Relaxed surfaces of ZrV17B36 (P6/mmm)

Miller indices refer to the conventional cell with roughly a = 9.0 Å, c = 6.1 Å. A slab's termination, or an adsorbate's site, needn't be the most stable one. Unless it was free, the lattice is the bulk crystal's, which may come from another functional.

A (10-11) slab (108 B, 51 V and 3 Zr atoms), relaxed in r2SCAN with the first 63 atoms held:
162
Lattice="8.9915 0 0 4.4957 9.8908 0 0 0 29.2699" pbc="T T F"
B 8.991 1.4 12.144
B 3.007 1.45 12.167
B 5.985 1.45 12.167
V 3.008 3.76 12.301
V 5.984 3.76 12.301
Zr 8.991 3.76 12.301
B 3.007 6.07 12.435
B 5.985 6.07 12.435
B 8.991 6.12 12.458
B 4.496 5.38 12.965
B 7.466 5.427 13.001
B 10.517 5.427 13.001
V 4.496 7.684 13.102
V 7.477 7.705 13.085
V 10.506 7.705 13.085
B 2.998 0.098 13.237
B 5.994 0.098 13.237
B 8.991 0.084 13.238
B 5.994 9.307 13.771
B 8.991 9.311 13.758
B 11.989 9.307 13.771
V 1.504 1.71 13.907
V 4.496 1.717 13.902
V 7.488 1.71 13.907
B 4.496 4.017 14.033
B 7.466 4.04 14.087
B 10.517 4.04 14.087
B 3.007 3.337 14.576
B 5.985 3.337 14.576
B 8.991 3.347 14.63
V 3.028 5.641 14.702
V 5.963 5.641 14.702
V 8.991 5.641 14.702
B 5.985 7.944 14.828
B 8.991 7.934 14.774
B 11.998 7.944 14.828
B 7.466 7.241 15.317
B 10.517 7.241 15.317
B 4.496 7.264 15.371
V 4.496 9.564 15.502
V 7.488 9.571 15.497
V 10.495 9.571 15.497
B 2.998 1.974 15.633
B 5.994 1.974 15.633
B 8.991 1.97 15.646
B 1.498 1.293 16.167
B 4.496 1.306 16.166
B 7.494 1.293 16.167
V 4.496 3.597 16.302
V 7.477 3.576 16.319
V 10.506 3.576 16.319
B 4.496 5.901 16.439
B 7.466 5.854 16.403
B 10.517 5.854 16.403
B 8.991 5.161 16.946
B 3.007 5.211 16.969
B 5.985 5.211 16.969
V 5.984 7.521 17.103
Zr 8.991 7.521 17.103
V 11.999 7.521 17.103
B 5.985 9.831 17.237
B 11.998 9.831 17.237
B 8.991 9.881 17.26
Zr 4.496 9.794 7.36
V 3.033 0.132 7.707
V 5.958 0.132 7.707
B 2.998 2.361 7.712
B 5.993 2.361 7.712
B 8.991 2.378 7.676
B 1.5 1.679 7.916
B 4.496 1.695 7.908
B 7.492 1.679 7.916
V 4.496 3.91 8.436
V 7.489 3.904 8.401
V 10.494 3.904 8.401
B 4.496 6.294 8.469
B 7.492 6.283 8.468
B 10.491 6.283 8.468
B 2.999 5.584 8.726
B 5.992 5.584 8.726
B 8.991 5.586 8.71
B 1.508 0.256 9.197
B 4.496 0.271 9.224
B 7.484 0.256 9.197
V 6.006 7.81 9.195
V 8.991 7.822 9.19
V 11.977 7.81 9.195
B 4.496 9.455 9.733
B 7.494 9.466 9.773
B 10.489 9.466 9.773
V 3.019 1.892 9.945
V 5.973 1.892 9.945
V 8.991 1.871 9.896
B 8.991 4.203 9.948
B 3.004 4.216 10.005
B 5.987 4.216 10.005
B 7.469 3.486 10.509
B 10.514 3.486 10.509
B 4.496 3.513 10.568
V 4.496 5.797 10.739
V 7.484 5.804 10.738
V 10.499 5.804 10.738
B 4.496 8.097 10.831
B 7.492 8.098 10.833
B 10.49 8.098 10.833
B 5.99 7.408 11.351
B 8.991 7.421 11.354
B 11.993 7.408 11.351
V 5.999 9.706 11.505
V 8.991 9.724 11.516
V 11.984 9.706 11.505
B 1.522 2.088 11.587
B 4.496 2.137 11.627
B 7.469 2.088 11.587
B 4.496 9.145 17.767
B 7.469 9.196 17.809
B 10.514 9.196 17.809
V 8.991 1.55 17.886
V 2.99 1.569 17.891
V 6.002 1.569 17.891
B 8.991 3.839 18.039
B 3.001 3.854 18.041
B 5.991 3.854 18.041
B 1.5 3.149 18.59
B 7.491 3.149 18.59
B 4.496 3.153 18.588
V 4.496 5.465 18.66
V 7.485 5.454 18.665
V 10.498 5.454 18.665
B 4.496 7.763 18.826
B 7.468 7.791 18.887
B 10.514 7.791 18.887
B 5.987 7.058 19.382
B 8.991 7.075 19.446
B 11.996 7.058 19.382
V 5.97 9.412 19.472
V 8.991 9.426 19.487
V 12.013 9.412 19.472
B 1.498 1.833 19.781
B 4.496 1.837 19.785
B 7.493 1.833 19.781
V 2.993 3.499 20.176
V 5.998 3.499 20.176
V 8.991 3.498 20.177
B 2.996 1.155 20.302
B 5.995 1.155 20.302
B 8.991 1.152 20.292
B 2.998 5.693 20.671
B 5.993 5.693 20.671
B 8.991 5.695 20.694
B 4.496 5.004 20.898
B 7.491 5.005 20.914
B 10.492 5.005 20.914
V 4.496 7.375 20.957
V 7.483 7.377 20.996
V 10.5 7.377 20.996
B 4.496 9.57 21.245
B 7.49 9.573 21.252
B 10.493 9.573 21.252
B 5.991 8.84 21.571
B 8.991 8.834 21.578
B 11.992 8.84 21.571

A (10-11) slab (108 B, 51 V and 3 Zr atoms), relaxed in r2SCAN with the first 63 atoms held:
162
Lattice="8.9915 0 0 4.4957 9.8908 0 0 0 29.2731" pbc="T T F"
B 5.994 9.307 12.171
B 8.991 9.311 12.157
B 11.989 9.307 12.171
V 1.504 1.71 12.307
V 4.496 1.717 12.301
V 7.488 1.71 12.307
B 4.496 4.017 12.433
B 7.466 4.04 12.487
B 10.517 4.04 12.487
B 3.007 3.337 12.976
B 5.985 3.337 12.976
B 8.991 3.347 13.03
V 3.028 5.641 13.102
V 5.963 5.641 13.102
V 8.991 5.641 13.102
B 5.985 7.944 13.227
B 8.991 7.934 13.173
B 11.998 7.944 13.227
B 7.466 7.241 13.716
B 10.517 7.241 13.716
B 4.496 7.264 13.77
V 4.496 9.564 13.902
V 7.488 9.571 13.896
V 10.495 9.571 13.896
B 2.998 1.974 14.033
B 5.994 1.974 14.033
B 8.991 1.97 14.046
B 1.498 1.293 14.567
B 4.496 1.306 14.566
B 7.494 1.293 14.567
V 4.496 3.597 14.702
V 7.477 3.576 14.718
V 10.506 3.576 14.718
B 4.496 5.901 14.838
B 7.466 5.854 14.802
B 10.517 5.854 14.802
B 8.991 5.161 15.345
B 3.007 5.211 15.368
B 5.985 5.211 15.368
V 5.984 7.521 15.502
Zr 8.991 7.521 15.502
V 11.999 7.521 15.502
B 5.985 9.831 15.636
B 11.998 9.831 15.636
B 8.991 9.881 15.659
B 4.496 9.141 16.166
B 7.466 9.187 16.202
B 10.517 9.187 16.202
V 2.982 1.575 16.286
V 6.01 1.575 16.286
V 8.991 1.554 16.302
B 8.991 3.844 16.438
B 2.998 3.858 16.438
B 5.994 3.858 16.438
B 1.498 3.176 16.972
B 4.496 3.18 16.958
B 7.494 3.176 16.972
V 4.496 5.477 17.103
V 7.488 5.47 17.108
V 10.495 5.47 17.108
B 4.496 7.777 17.234
B 7.466 7.801 17.288
B 10.517 7.801 17.288
B 1.503 0.294 7.705
B 4.496 0.304 7.714
B 7.489 0.294 7.705
V 5.994 7.968 7.699
V 8.991 7.966 7.698
V 11.989 7.968 7.699
B 4.496 9.507 7.885
B 7.495 9.506 7.912
B 10.488 9.506 7.912
B 8.991 4.25 8.333
V 3.014 1.837 8.419
V 5.977 1.837 8.419
V 8.991 1.824 8.385
B 3.004 4.238 8.472
B 5.987 4.238 8.472
B 4.496 3.524 8.748
B 7.486 3.524 8.651
B 10.497 3.524 8.651
V 4.496 5.762 9.188
V 7.478 5.782 9.166
V 10.505 5.782 9.166
B 4.496 8.108 9.206
B 7.491 8.112 9.199
B 10.492 8.112 9.199
B 5.99 7.419 9.759
B 8.991 7.436 9.76
B 11.993 7.419 9.759
B 1.523 2.104 9.97
B 7.469 2.104 9.97
B 4.496 2.163 10.018
V 6.001 9.723 9.953
V 8.991 9.744 9.957
V 11.982 9.723 9.953
B 8.991 1.395 10.53
B 3.005 1.458 10.568
B 5.987 1.458 10.568
V 3.004 3.746 10.744
V 5.987 3.746 10.744
Zr 8.991 3.758 10.682
B 3.007 6.058 10.832
B 5.985 6.058 10.832
B 8.991 6.114 10.85
B 4.496 5.363 11.353
B 7.467 5.411 11.388
B 10.516 5.411 11.388
V 4.496 7.681 11.514
V 7.477 7.702 11.491
V 10.506 7.702 11.491
B 2.996 0.095 11.63
B 5.995 0.095 11.63
B 8.991 0.081 11.631
B 5.983 7.098 17.766
B 8.991 7.109 17.82
B 12 7.098 17.766
V 5.975 9.405 17.893
V 8.991 9.413 17.912
V 12.008 9.405 17.893
B 1.497 1.814 18.037
B 7.495 1.814 18.037
B 4.496 1.818 18.062
B 2.989 1.11 18.595
B 6.002 1.11 18.595
B 8.991 1.114 18.581
V 2.992 3.428 18.668
V 6 3.428 18.668
V 8.991 3.426 18.651
B 3.003 5.717 18.816
B 5.988 5.717 18.816
B 8.991 5.72 18.822
B 4.496 5.021 19.373
B 7.495 5.025 19.357
B 10.488 5.025 19.357
V 4.496 7.352 19.442
V 7.477 7.328 19.458
V 10.505 7.328 19.458
B 7.465 9.615 19.721
B 10.518 9.615 19.721
B 4.496 9.679 19.775
V 1.467 1.469 20.179
V 7.524 1.469 20.179
B 8.991 8.896 20.22
B 5.984 8.983 20.289
B 11.999 8.983 20.289
Zr 4.496 1.383 20.505
B 7.514 3.694 20.635
B 10.469 3.694 20.635
B 4.496 3.74 20.722
B 8.991 2.98 20.893
V 8.991 5.342 20.937
V 2.978 5.369 20.948
V 6.013 5.369 20.948
B 2.958 3.087 20.968
B 6.034 3.087 20.968
B 8.991 7.512 21.244
B 5.992 7.537 21.254
B 11.991 7.537 21.254
B 4.496 6.809 21.559
B 7.493 6.803 21.569
B 10.49 6.803 21.569

A (11-21) slab (108 B, 51 V and 3 Zr atoms), relaxed in r2SCAN with the first 65 atoms held:
162
Lattice="10.8646 0 0 -0.2973 10.8605 0 0 0 26.4027" pbc="T T F"
B 4.309 3.166 11.119
B 3.047 4.395 11.119
V 2.179 2.239 11.375
V 9.336 5.86 11.362
V 5.602 9.493 11.362
B 7.223 4.898 11.636
B 4.698 7.354 11.636
B 1.329 0.125 11.67
B 0.088 1.332 11.67
B 8.476 3.733 11.665
B 3.5 8.575 11.665
V 9.811 10.084 11.945
V 6.388 2.805 11.982
V 2.629 6.462 11.982
B 5.517 0.708 12.27
B 4.282 1.912 12.282
B 1.794 4.333 12.282
B 0.557 5.534 12.27
B 8.995 7.982 12.282
B 7.733 9.21 12.282
V 10.567 3.416 12.573
Zr 6.847 7.037 12.573
V 3.126 10.657 12.573
B 9.709 1.301 12.864
B 8.473 2.505 12.876
B 5.96 4.863 12.864
B 4.698 6.091 12.864
B 2.272 8.539 12.876
B 1.035 9.74 12.864
V 7.603 0.408 13.164
V 3.882 3.99 13.201
V 0.2 7.611 13.164
B 3.038 1.88 13.476
B 1.796 3.088 13.476
B 10.194 5.498 13.481
B 8.995 6.719 13.51
B 6.47 9.176 13.51
B 5.217 10.34 13.481
V 0.947 0.974 13.771
V 8.091 4.581 13.783
V 4.357 8.214 13.783
B 9.681 0.046 14.027
B -0.219 9.679 14.027
B 7.232 2.471 14.083
B 5.988 3.665 14.085
B 3.5 6.086 14.085
B 2.272 7.297 14.083
V 5.135 1.555 14.382
V 1.414 5.176 14.382
V 8.558 8.796 14.382
B 3.05 0.645 14.679
B 0.561 3.066 14.679
B 10.182 4.26 14.682
B 7.733 6.685 14.737
B 6.47 7.913 14.737
B 3.98 10.295 14.682
V 9.323 2.15 14.981
V 5.602 5.757 14.994
V 1.895 9.378 14.981
B 8.419 0.012 15.255
B 7.22 1.233 15.284
B 4.753 3.643 15.289
B 3.511 4.851 15.289
B 1.035 7.251 15.284
B -0.219 8.416 15.255
B 10.525 0.806 7.56
B 0.518 10.543 7.56
V 9.338 9.597 7.977
B 8.478 7.53 8.095
B 7.295 8.681 8.095
B 9.097 0.8 8.393
B 0.55 9.116 8.393
V 10.056 2.774 8.525
V 6.421 6.599 8.528
V 2.498 10.129 8.525
B 8.036 2.037 8.728
B 5.61 4.555 8.716
B 4.4 5.732 8.716
B 1.817 8.088 8.728
Zr 3.404 3.498 8.812
B 8.507 6.114 9.012
B 5.879 8.672 9.012
V 10.502 7.181 9.085
V 6.891 10.695 9.085
B 2.521 1.351 9.249
B 1.281 2.557 9.249
B 9.759 4.97 9.203
B 4.701 9.891 9.203
V 0.457 0.47 9.65
V 7.624 4.076 9.602
V 3.866 7.733 9.602
B 6.716 1.948 9.754
B 5.525 3.179 9.755
B 3.027 5.61 9.755
B 1.763 6.766 9.754
B 10.201 9.223 9.875
B 8.941 10.45 9.875
V 4.649 1.053 10.214
V 0.925 4.676 10.214
V 8.11 8.335 10.223
B 7.264 6.175 10.404
B 5.974 7.43 10.404
B 2.551 0.152 10.478
B 0.082 2.554 10.478
B 9.716 3.772 10.454
B 3.504 9.815 10.454
V 8.846 1.655 10.827
V 5.145 5.288 10.804
V 1.412 8.888 10.827
B 6.749 0.755 11.056
B 0.57 6.767 11.056
B 10.197 7.981 11.072
B 7.699 10.411 11.072
V 2.688 2.763 15.551
V 9.806 6.314 15.558
V 6.044 9.975 15.558
B 1.868 0.656 15.939
B 0.604 1.886 15.939
B 8.95 4.213 15.9
B 7.7 5.425 15.918
B 5.212 7.845 15.918
B 3.966 9.062 15.9
V 6.845 3.313 16.127
V 3.124 6.933 16.127
Zr 10.287 10.572 16.317
B 5.988 1.171 16.481
B 4.754 2.406 16.476
B 2.275 4.818 16.476
B 1.007 6.018 16.481
B 9.407 8.403 16.584
B 8.143 9.634 16.584
V 3.9 0.281 16.737
V 0.174 3.907 16.737
V 7.316 7.519 16.765
B 10.199 1.847 17.152
B 1.567 10.245 17.152
V 8 0.93 17.274
B 8.987 2.989 17.254
V 4.415 4.538 17.317
B 6.495 5.445 17.255
B 5.265 6.642 17.255
V 0.71 8.023 17.274
B 2.742 9.065 17.254
B 9.367 7.136 17.649
B 6.877 9.559 17.649
B 3.59 2.471 17.833
B 2.372 3.657 17.833
V 1.573 1.617 17.912
V 8.605 5.056 17.856
V 4.818 8.74 17.856
B 10.619 6.112 17.997
B 5.819 10.783 17.997
B 7.647 2.94 18.265
B 6.463 4.09 18.257
B 3.912 6.573 18.257
B 2.73 7.725 18.265
V 5.638 2.018 18.39
V 1.863 5.691 18.39
B 3.561 1.124 18.805
B 1.026 3.59 18.805
B 10.729 4.692 18.81
B 4.397 10.854 18.81

A (0001) slab (72 B, 34 V and 2 Zr atoms), relaxed in r2SCAN with the first 54 atoms held:
108
Lattice="8.9915 0 0 -4.4957 7.7868 0 0 0 25.6755" pbc="T T F"
B 1.525 0.881 10.498
B 7.466 0.881 10.498
B 3.007 1.736 10.547
B 5.985 1.736 10.547
B 0 1.761 10.498
B 0 3.472 10.547
B 4.496 4.315 10.547
B 4.496 6.026 10.498
B -1.489 6.051 10.547
B 1.489 6.051 10.547
B -2.97 6.906 10.498
B 2.97 6.906 10.498
B 4.496 0.866 10.555
B 2.998 3.46 10.555
B 5.994 3.46 10.555
B -1.498 4.326 10.555
B 1.498 4.326 10.555
B 0 6.921 10.555
Zr 0 0 12.077
V 3.008 0 12.077
V 5.984 0 12.077
V -1.504 2.605 12.077
V 1.504 2.605 12.077
V 4.496 2.596 12.077
V -2.992 5.182 12.077
V 0 5.191 12.077
V 2.992 5.182 12.077
B 4.496 0.866 13.599
B 3.007 1.736 13.607
B 5.985 1.736 13.607
B 0 3.472 13.607
B 2.998 3.46 13.599
B 5.994 3.46 13.599
B -1.498 4.326 13.599
B 1.498 4.326 13.599
B 4.496 4.315 13.607
B -1.489 6.051 13.607
B 1.489 6.051 13.607
B 0 6.921 13.599
B 1.525 0.881 13.656
B 7.466 0.881 13.656
B 0 1.761 13.656
B 4.496 6.026 13.656
B -2.97 6.906 13.656
B 2.97 6.906 13.656
V 0 0 15.126
V 3.028 0 15.126
V 5.963 0 15.126
V -1.514 2.622 15.126
V 1.514 2.622 15.126
V 4.496 2.596 15.126
V -2.982 5.164 15.126
V 0 5.191 15.126
V 2.982 5.164 15.126
B 1.5 0.866 7.527
B 4.496 0.869 7.531
B 7.491 0.866 7.527
B 0 1.732 7.527
B 2.997 1.731 7.53
B 5.994 1.731 7.53
B 0 3.461 7.53
B 3 3.459 7.531
B 5.991 3.459 7.531
B -1.496 4.328 7.531
B 1.496 4.328 7.531
B 4.496 4.326 7.53
B -1.498 6.056 7.53
B 1.498 6.056 7.53
B 4.496 6.055 7.527
B -2.996 6.921 7.527
B 0 6.918 7.531
B 2.996 6.921 7.527
V 0 0 9.04
V 3.016 0 9.062
V 5.975 0 9.062
V -1.508 2.612 9.062
V 1.508 2.612 9.062
V 4.496 2.596 9.081
V -2.988 5.175 9.062
V 0 5.191 9.081
V 2.988 5.175 9.062
B 1.502 0.867 16.688
B 4.496 0.867 16.672
B 7.489 0.867 16.688
B 0 1.735 16.688
B 2.998 1.731 16.672
B 5.993 1.731 16.672
B 0 3.462 16.672
B 2.999 3.46 16.672
B 5.993 3.46 16.672
B -1.497 4.327 16.672
B 1.497 4.327 16.672
B 4.496 4.325 16.672
B -1.498 6.056 16.672
B 1.498 6.056 16.672
B 4.496 6.052 16.688
B -2.994 6.92 16.688
B 0 6.92 16.672
B 2.994 6.92 16.688
V 3.024 0 18.002
V 5.968 0 18.002
V -1.512 2.619 18.002
V 1.512 2.619 18.002
V 4.496 2.596 18.003
V -2.984 5.168 18.002
V 0 5.191 18.003
V 2.984 5.168 18.002
Zr 0 0 18.457
